Relaxed structures from a DFT study of Pt on Si's site at the Frank partial of interstitial type in Si (Fd-3m)

They can include metastable forms and reference structures, such as a clean host or a free molecule. Learned potentials proposed many of the starting structures, and made any amorphous part.

The defect in the dipole's cell (PtSi623), relaxed in r2SCAN:
624
Lattice="20.0514 -20.3168 -0.0005 20.2121 20.3168 -0.0013 0 0 15.3992" pbc="T T T"
Si 25.354 -12.403 0.017
Si 25.368 -10.063 0.05
Si 18.647 -9.763 0.019
Si 14.119 -9.161 0.008
Si 20.895 -9.017 0.036
Si 14.138 -6.769 0.045
Si 25.569 6.791 0.047
Si 18.799 9.019 0.036
Si 25.582 9.184 0.006
Si 21.047 9.771 0.018
Si 14.33 12.398 0.015
Si 27.652 -9.542 0.087
Si 27.65 -7.166 0.095
Si 20.921 -6.667 0.072
Si 29.922 -6.622 0.076
Si 23.198 -5.987 0.087
Si 16.374 -5.898 0.066
Si 29.934 -4.253 0.096
Si 23.24 -3.614 0.122
Si 16.391 -3.517 0.115
Si 25.525 -2.93 0.145
Si 11.803 -2.811 0.121
Si 18.672 -2.738 0.123
Si 21.051 2.749 0.125
Si 27.912 2.771 0.135
Si 23.331 3.528 0.119
Si 16.458 3.602 0.135
Si 23.337 5.91 0.067
Si 16.498 5.978 0.095
Si 9.778 6.555 0.125
Si 18.778 6.667 0.076
Si 12.043 7.136 0.111
Si 12.038 9.517 0.088
Si 14.32 10.053 0.052
Si 18.729 -0.366 0.188
Si 21.01 0.376 0.189
Si 14.171 2.892 0.163
Si 9.759 4.159 0.173
Si 25.516 -0.518 0.271
Si 14.182 0.471 0.277
Si 11.919 -0.296 0.426
Si 27.786 0.171 0.44
Si 8.294 -1.338 1.474
Si 31.28 1.343 1.527
Si 6.005 -1.135 1.602
Si 33.637 -1.106 1.724
Si 5.948 1.126 1.659
Si 33.587 1.152 1.653
Si 3.837 1.954 1.746
Si 37.796 1.979 1.746
Si 22.072 18.349 1.74
Si 19.732 -19.147 1.761
Si 17.554 -15.996 1.848
Si 6.384 -4.763 1.844
Si 8.503 -3.632 1.843
Si 35.767 -1.937 1.778
Si 22.124 16.008 1.839
Si 19.922 19.158 1.763
Si 24.115 -16.064 1.873
Si 19.749 -15.206 1.862
Si 26.441 -13.257 1.942
Si 13.077 -13.202 1.878
Si 19.75 -12.876 1.902
Si 15.262 -12.229 1.896
Si 21.985 -12.151 1.92
Si 15.274 -9.871 1.93
Si 10.811 -9.567 1.897
Si 17.504 -9.017 1.948
Si 10.857 -7.189 1.891
Si 33.318 -4.732 1.885
Si 35.61 -4.245 1.868
Si 28.912 -3.152 1.94
Si 31.172 3.66 1.853
Si 6.361 4.735 1.899
Si 33.297 4.787 1.853
Si 28.844 7.224 1.894
Si 22.197 9.031 1.946
Si 28.888 9.602 1.895
Si 24.424 9.893 1.927
Si 17.701 12.153 1.917
Si 24.43 12.25 1.889
Si 19.935 12.883 1.898
Si 26.613 13.229 1.87
Si 13.24 13.257 1.938
Si 19.929 15.215 1.857
Si 28.739 -10.45 2.019
Si 22.007 -9.817 1.958
Si 24.282 -9.196 1.977
Si 30.992 -7.504 2.016
Si 24.306 -6.836 2.006
Si 17.525 -6.655 1.987
Si 26.584 -6.234 2.023
Si 12.981 -6.029 1.973
Si 19.789 -5.882 2.002
Si 26.652 -3.839 2.038
Si 12.973 -3.593 2.036
Si 19.827 -3.518 2.042
Si 15.236 -2.736 2.047
Si 24.498 2.744 2.047
Si 19.895 3.527 2.045
Si 26.759 3.609 2.039
Si 19.922 5.892 2.004
Si 26.729 6.049 1.972
Si 13.11 6.203 2.04
Si 22.184 6.668 1.986
Si 15.39 6.824 2.016
Si 8.694 7.489 2.035
Si 15.409 9.188 1.979
Si 17.684 9.817 1.958
Si 10.953 10.435 2.017
Si 22.119 -2.79 2.055
Si 22.16 -0.413 2.121
Si 17.585 0.421 2.119
Si 17.605 2.797 2.063
Si 10.794 3.152 2.134
Si 13.074 3.796 2.078
Si 15.315 -0.341 2.174
Si 24.44 0.344 2.171
Pt 28.873 -0.811 2.376
Si 10.878 0.715 2.427
Si 8.824 -0.069 3.337
Si 5.025 -1.924 3.549
Si 30.726 0.189 3.467
Si 32.414 -1.559 3.648
Si 7.149 1.595 3.579
Si 34.631 1.946 3.568
Si 20.748 -18.344 3.689
Si 2.868 -1.159 3.654
Si 36.816 -1.14 3.677
Si 2.835 1.154 3.67
Si 36.786 1.174 3.658
Si 18.905 18.354 3.689
Si 20.827 -16.002 3.782
Si 23.045 -15.266 3.801
Si 16.461 -15.225 3.778
Si 23.077 -12.953 3.842
Si 16.431 -12.903 3.816
Si 18.644 -12.096 3.831
Si 11.959 -10.218 3.825
Si 9.709 -6.535 3.807
Si 5.178 -4.213 3.76
Si 9.728 -4.146 3.791
Si 32.227 -3.864 3.8
Si 7.444 3.879 3.821
Si 29.988 4.216 3.813
Si 34.503 4.238 3.769
Si 29.996 6.593 3.816
Si 32.13 7.738 3.808
Si 27.742 10.258 3.822
Si 21.049 12.111 3.826
Si 27.785 12.621 3.799
Si 23.261 12.923 3.81
Si 16.608 12.958 3.838
Si 23.222 15.244 3.769
Si 16.633 15.272 3.794
Si 18.85 16.011 3.777
Si 25.357 -12.398 3.868
Si 25.373 -10.055 3.901
Si 18.654 -9.755 3.87
Si 27.658 -9.53 3.942
Si 14.121 -9.157 3.859
Si 20.904 -9.006 3.886
Si 27.651 -7.15 3.949
Si 14.139 -6.767 3.895
Si 20.936 -6.653 3.922
Si 29.904 -6.541 3.943
Si 23.219 -5.964 3.935
Si 16.376 -5.896 3.916
Si 29.906 -4.128 3.934
Si 23.338 5.911 3.914
Si 16.499 5.978 3.944
Si 18.778 6.668 3.924
Si 25.569 6.793 3.893
Si 18.799 9.019 3.886
Si 25.582 9.185 3.854
Si 12.036 9.519 3.94
Si 21.047 9.77 3.867
Si 14.319 10.055 3.901
Si 14.329 12.399 3.862
Si 23.287 -3.583 3.967
Si 16.392 -3.516 3.964
Si 25.592 -2.885 3.969
Si 11.803 -2.811 3.971
Si 18.673 -2.737 3.971
Si 18.731 -0.366 4.035
Si 21.012 0.376 4.032
Si 21.054 2.749 3.971
Si 14.171 2.892 4.012
Si 27.931 2.908 4.008
Si 23.334 3.529 3.96
Si 16.458 3.602 3.984
Si 9.758 4.159 4.024
Si 9.778 6.556 3.976
Si 12.042 7.137 3.961
Si 25.7 -0.459 4.057
Si 14.182 0.471 4.126
Si 28.027 0.43 4.208
Si 11.918 -0.296 4.276
Si 8.292 -1.337 5.325
Si 31.416 1.415 5.397
Si 6.003 -1.135 5.452
Si 33.694 -1.103 5.54
Si 5.946 1.126 5.509
Si 33.691 1.161 5.489
Si 19.733 -19.146 5.609
Si 35.809 -1.946 5.595
Si 3.835 1.954 5.596
Si 37.797 1.982 5.594
Si 22.072 18.35 5.588
Si 19.922 19.159 5.608
Si 24.115 -16.063 5.723
Si 17.557 -15.993 5.697
Si 19.752 -15.203 5.711
Si 13.089 -13.187 5.731
Si 15.271 -12.22 5.747
Si 10.811 -9.564 5.749
Si 10.858 -7.187 5.743
Si 6.383 -4.763 5.694
Si 33.312 -4.726 5.735
Si 35.611 -4.247 5.714
Si 8.503 -3.631 5.693
Si 31.202 3.705 5.724
Si 6.361 4.736 5.749
Si 33.321 4.808 5.711
Si 28.887 9.608 5.75
Si 24.43 12.25 5.739
Si 19.936 12.883 5.747
Si 26.613 13.229 5.72
Si 19.93 15.215 5.705
Si 22.124 16.008 5.688
Si 26.442 -13.255 5.792
Si 19.754 -12.871 5.752
Si 21.989 -12.144 5.77
Si 15.28 -9.864 5.781
Si 22.015 -9.808 5.808
Si 24.29 -9.181 5.827
Si 17.509 -9.012 5.798
Si 17.529 -6.65 5.836
Si 12.982 -6.028 5.823
Si 19.794 -5.876 5.849
Si 26.719 6.078 5.835
Si 22.184 6.668 5.834
Si 28.842 7.233 5.751
Si 22.197 9.031 5.795
Si 15.409 9.188 5.828
Si 17.684 9.817 5.807
Si 24.424 9.893 5.776
Si 17.701 12.154 5.765
Si 13.242 13.262 5.783
Si 28.74 -10.447 5.87
Si 30.99 -7.486 5.858
Si 24.317 -6.816 5.858
Si 26.598 -6.198 5.876
Si 26.647 -3.788 5.904
Si 12.973 -3.592 5.885
Si 19.837 -3.512 5.886
Si 28.919 -3.122 5.929
Si 22.133 -2.784 5.893
Si 15.236 -2.736 5.896
Si 22.199 -0.407 5.938
Si 17.606 2.797 5.911
Si 24.495 2.754 5.891
Si 19.896 3.528 5.891
Si 26.734 3.653 5.904
Si 13.074 3.796 5.928
Si 19.922 5.892 5.852
Si 13.11 6.203 5.889
Si 15.39 6.824 5.865
Si 8.695 7.491 5.886
Si 10.952 10.446 5.863
Si 15.315 -0.342 6.022
Si 17.585 0.421 5.966
Si 24.497 0.351 5.964
Si 10.794 3.152 5.983
Si 28.848 -0.674 6.278
Si 10.877 0.715 6.277
Si 8.821 -0.069 7.188
Si 30.878 0.101 7.23
Si 5.023 -1.924 7.4
Si 7.146 1.595 7.43
Si 34.659 1.95 7.433
Si 20.746 -18.343 7.54
Si 32.536 -1.574 7.478
Si 2.865 -1.158 7.505
Si 36.816 -1.142 7.522
Si 2.833 1.155 7.52
Si 36.807 1.172 7.517
Si 18.906 18.354 7.535
Si 20.827 -16.001 7.632
Si 16.471 -15.222 7.631
Si 5.178 -4.213 7.609
Si 9.728 -4.144 7.642
Si 34.516 4.241 7.625
Si 23.222 15.244 7.619
Si 16.634 15.273 7.643
Si 18.851 16.011 7.624
Si 23.045 -15.265 7.651
Si 23.078 -12.951 7.692
Si 16.434 -12.901 7.668
Si 25.358 -12.394 7.717
Si 18.647 -12.096 7.681
Si 11.958 -10.222 7.676
Si 18.654 -9.755 7.719
Si 14.121 -9.159 7.709
Si 20.903 -9.008 7.736
Si 14.14 -6.767 7.744
Si 9.708 -6.534 7.658
Si 32.247 -3.866 7.663
Si 7.444 3.879 7.67
Si 29.967 4.193 7.663
Si 29.988 6.579 7.668
Si 32.126 7.732 7.659
Si 18.8 9.019 7.735
Si 25.578 9.195 7.711
Si 21.048 9.77 7.717
Si 14.32 10.055 7.749
Si 27.74 10.262 7.675
Si 21.049 12.111 7.676
Si 14.33 12.4 7.709
Si 27.783 12.624 7.651
Si 23.261 12.922 7.661
Si 16.609 12.958 7.686
Si 25.375 -10.05 7.75
Si 27.66 -9.522 7.79
Si 27.657 -7.138 7.799
Si 20.931 -6.656 7.772
Si 29.918 -6.55 7.8
Si 23.21 -5.969 7.786
Si 16.376 -5.896 7.764
Si 29.934 -4.148 7.829
Si 23.261 -3.592 7.822
Si 16.395 -3.516 7.812
Si 25.548 -2.883 7.84
Si 11.803 -2.811 7.82
Si 18.677 -2.737 7.815
Si 21.052 2.749 7.819
Si 27.901 2.847 7.829
Si 23.329 3.529 7.809
Si 16.46 3.601 7.833
Si 23.335 5.913 7.764
Si 16.5 5.977 7.793
Si 9.778 6.555 7.825
Si 18.779 6.667 7.774
Si 25.561 6.807 7.753
Si 12.042 7.139 7.809
Si 12.036 9.522 7.785
Si 18.743 -0.365 7.873
Si 21.03 0.376 7.861
Si 14.172 2.89 7.861
Si 9.758 4.159 7.874
Si 25.545 -0.459 7.961
Si 14.183 0.47 7.974
Si 11.919 -0.297 8.125
Si 27.794 0.325 8.121
Si 8.288 -1.337 9.176
Si 31.39 1.366 9.213
Si 5.999 -1.135 9.304
Si 33.676 1.158 9.334
Si 33.735 -1.104 9.405
Si 5.943 1.126 9.36
Si 3.831 1.953 9.448
Si 22.068 18.35 9.438
Si 19.737 -19.147 9.466
Si 17.56 -15.994 9.55
Si 6.382 -4.761 9.545
Si 8.502 -3.631 9.543
Si 35.839 -1.946 9.458
Si 37.804 1.98 9.455
Si 22.124 16.009 9.537
Si 19.918 19.158 9.461
Si 24.114 -16.064 9.573
Si 19.754 -15.204 9.563
Si 26.441 -13.255 9.64
Si 13.083 -13.199 9.58
Si 19.755 -12.872 9.602
Si 15.267 -12.227 9.596
Si 21.989 -12.146 9.62
Si 15.276 -9.87 9.63
Si 10.81 -9.566 9.599
Si 17.505 -9.016 9.647
Si 10.858 -7.188 9.592
Si 33.327 -4.733 9.588
Si 35.621 -4.247 9.568
Si 31.192 3.665 9.559
Si 6.36 4.736 9.598
Si 33.31 4.792 9.557
Si 28.839 7.227 9.601
Si 22.196 9.031 9.647
Si 28.886 9.605 9.599
Si 24.421 9.896 9.632
Si 17.702 12.153 9.614
Si 24.428 12.253 9.593
Si 19.936 12.883 9.596
Si 26.611 13.231 9.572
Si 13.25 13.257 9.635
Si 19.93 15.215 9.555
Si 28.741 -10.446 9.718
Si 22.012 -9.81 9.658
Si 24.288 -9.185 9.677
Si 30.999 -7.496 9.71
Si 24.312 -6.821 9.708
Si 17.524 -6.655 9.686
Si 26.592 -6.205 9.728
Si 12.982 -6.028 9.672
Si 19.787 -5.882 9.7
Si 12.974 -3.592 9.734
Si 19.823 -3.518 9.739
Si 15.237 -2.736 9.744
Si 24.477 2.75 9.746
Si 19.895 3.526 9.742
Si 26.732 3.621 9.742
Si 19.922 5.891 9.703
Si 26.72 6.058 9.677
Si 13.111 6.2 9.735
Si 22.183 6.667 9.686
Si 15.391 6.823 9.714
Si 8.695 7.491 9.734
Si 15.41 9.187 9.676
Si 17.685 9.817 9.656
Si 10.955 10.44 9.712
Si 26.63 -3.796 9.757
Si 28.906 -3.15 9.797
Si 22.112 -2.789 9.75
Si 22.139 -0.412 9.81
Si 17.593 0.42 9.81
Si 17.606 2.796 9.76
Si 10.795 3.151 9.832
Si 13.075 3.794 9.775
Si 15.321 -0.341 9.868
Si 24.401 0.353 9.854
Si 28.823 -0.71 10.111
Si 10.879 0.714 10.126
Si 8.823 -0.069 11.036
Si 30.853 0.082 11.066
Si 5.016 -1.923 11.251
Si 32.524 -1.583 11.315
Si 7.148 1.595 11.277
Si 34.636 1.943 11.287
Si 20.742 -18.346 11.399
Si 2.857 -1.159 11.359
Si 36.825 -1.142 11.388
Si 2.829 1.154 11.375
Si 36.791 1.172 11.369
Si 18.912 18.355 11.397
Si 20.826 -16.003 11.484
Si 23.044 -15.267 11.501
Si 16.464 -15.227 11.48
Si 23.076 -12.953 11.542
Si 16.431 -12.905 11.517
Si 18.643 -12.1 11.531
Si 11.956 -10.226 11.524
Si 9.709 -6.534 11.507
Si 5.176 -4.211 11.46
Si 9.729 -4.145 11.491
Si 32.247 -3.876 11.509
Si 7.444 3.878 11.519
Si 29.966 4.175 11.503
Si 34.507 4.235 11.475
Si 29.988 6.566 11.513
Si 32.123 7.727 11.506
Si 27.739 10.259 11.524
Si 21.047 12.112 11.527
Si 27.784 12.623 11.5
Si 23.258 12.925 11.512
Si 16.613 12.956 11.537
Si 23.22 15.246 11.47
Si 16.64 15.27 11.495
Si 18.855 16.011 11.477
Si 25.356 -12.398 11.566
Si 25.372 -10.056 11.599
Si 18.65 -9.759 11.569
Si 27.657 -9.529 11.639
Si 14.118 -9.162 11.558
Si 20.899 -9.012 11.585
Si 27.654 -7.148 11.648
Si 14.137 -6.77 11.594
Si 20.925 -6.661 11.621
Si 29.918 -6.57 11.649
Si 23.204 -5.976 11.637
Si 16.373 -5.898 11.615
Si 23.334 5.91 11.618
Si 16.499 5.977 11.643
Si 18.778 6.667 11.625
Si 25.566 6.788 11.601
Si 18.798 9.019 11.585
Si 25.581 9.184 11.559
Si 12.041 9.509 11.629
Si 21.046 9.77 11.568
Si 14.323 10.05 11.598
Si 14.336 12.394 11.56
Si 29.936 -4.173 11.681
Si 23.249 -3.599 11.673
Si 16.389 -3.518 11.663
Si 25.535 -2.894 11.693
Si 11.805 -2.812 11.67
Si 18.669 -2.739 11.668
Si 18.723 -0.367 11.735
Si 21.001 0.376 11.731
Si 21.046 2.748 11.674
Si 27.897 2.83 11.675
Si 14.172 2.891 11.711
Si 23.324 3.528 11.667
Si 16.46 3.601 11.683
Si 9.758 4.158 11.722
Si 9.778 6.554 11.673
Si 12.044 7.131 11.655
Si 25.525 -0.471 11.807
Si 14.186 0.471 11.823
Si 11.922 -0.297 11.974
Si 27.775 0.309 11.951
Si 8.291 -1.338 13.023
Si 31.352 1.352 13.064
Si 6.003 -1.135 13.151
Si 5.949 1.126 13.209
Si 33.642 1.151 13.186
Si 19.72 -19.147 13.321
Si 35.814 -1.945 13.312
Si 33.702 -1.111 13.258
Si 3.837 1.953 13.296
Si 37.781 1.976 13.313
Si 22.063 18.351 13.297
Si 19.911 19.158 13.324
Si 24.115 -16.065 13.423
Si 17.553 -15.997 13.4
Si 19.749 -15.207 13.413
Si 13.079 -13.203 13.428
Si 15.263 -12.229 13.445
Si 10.81 -9.568 13.447
Si 10.858 -7.19 13.441
Si 6.383 -4.762 13.394
Si 33.329 -4.74 13.435
Si 35.62 -4.249 13.416
Si 8.503 -3.631 13.392
Si 31.183 3.655 13.407
Si 6.36 4.734 13.448
Si 33.301 4.788 13.406
Si 28.84 7.22 13.446
Si 28.887 9.599 13.446
Si 24.429 12.25 13.44
Si 19.935 12.884 13.449
Si 26.611 13.23 13.42
Si 19.929 15.216 13.408
Si 22.123 16.01 13.39
Si 26.44 -13.259 13.49
Si 19.75 -12.876 13.452
Si 21.985 -12.15 13.469
Si 15.274 -9.872 13.479
Si 22.008 -9.815 13.507
Si 24.283 -9.192 13.526
Si 17.502 -9.019 13.497
Si 31.005 -7.53 13.547
Si 17.521 -6.657 13.535
Si 12.981 -6.029 13.523
Si 26.726 6.042 13.53
Si 22.183 6.668 13.538
Si 22.196 9.031 13.496
Si 15.41 9.187 13.528
Si 17.684 9.817 13.508
Si 24.423 9.893 13.479
Si 17.701 12.154 13.468
Si 13.25 13.25 13.482
Si 28.74 -10.454 13.566
Si 24.306 -6.83 13.557
Si 26.586 -6.219 13.576
Si 19.784 -5.885 13.55
Si 26.624 -3.813 13.603
Si 12.973 -3.593 13.585
Si 19.818 -3.521 13.589
Si 28.904 -3.181 13.636
Si 22.106 -2.795 13.602
Si 15.236 -2.736 13.597
Si 24.482 2.741 13.6
Si 17.605 2.797 13.613
Si 19.894 3.527 13.596
Si 26.741 3.594 13.603
Si 13.075 3.795 13.627
Si 19.921 5.892 13.554
Si 13.111 6.202 13.588
Si 15.391 6.823 13.565
Si 8.694 7.486 13.583
Si 10.959 10.417 13.554
Si 22.14 -0.418 13.667
Si 15.314 -0.341 13.723
Si 24.41 0.342 13.71
Si 17.584 0.42 13.669
Si 10.795 3.152 13.682
Si 28.787 -0.748 13.945
Si 10.88 0.714 13.975
Si 8.824 -0.07 14.885
Si 30.804 0.065 14.923
Si 5.025 -1.924 15.099
Si 7.151 1.595 15.128
Si 34.594 1.935 15.149
Si 20.748 -18.345 15.241
Si 32.484 -1.595 15.171
Si 2.869 -1.158 15.206
Si 36.789 -1.144 15.249
Si 2.835 1.154 15.22
Si 36.758 1.17 15.227
Si 20.826 -16.004 15.333
Si 16.458 -15.23 15.329
Si 5.178 -4.213 15.31
Si 9.728 -4.145 15.34
Si 32.235 -3.894 15.349
Si 29.954 4.172 15.348
Si 34.5 4.231 15.323
Si 27.784 12.621 15.348
Si 23.221 15.244 15.319
Si 16.636 15.274 15.347
Si 18.85 16.012 15.328
Si 18.886 18.356 15.255
Si 23.043 -15.268 15.351
Si 23.074 -12.956 15.391
Si 16.426 -12.908 15.367
Si 18.639 -12.103 15.381
Si 11.957 -10.226 15.373
Si 9.709 -6.535 15.356
Si 7.445 3.879 15.37
Si 29.989 6.564 15.36
Si 32.122 7.727 15.354
Si 27.741 10.257 15.371
Si 21.048 12.112 15.377
Si 23.26 12.923 15.361
Si 16.608 12.959 15.39
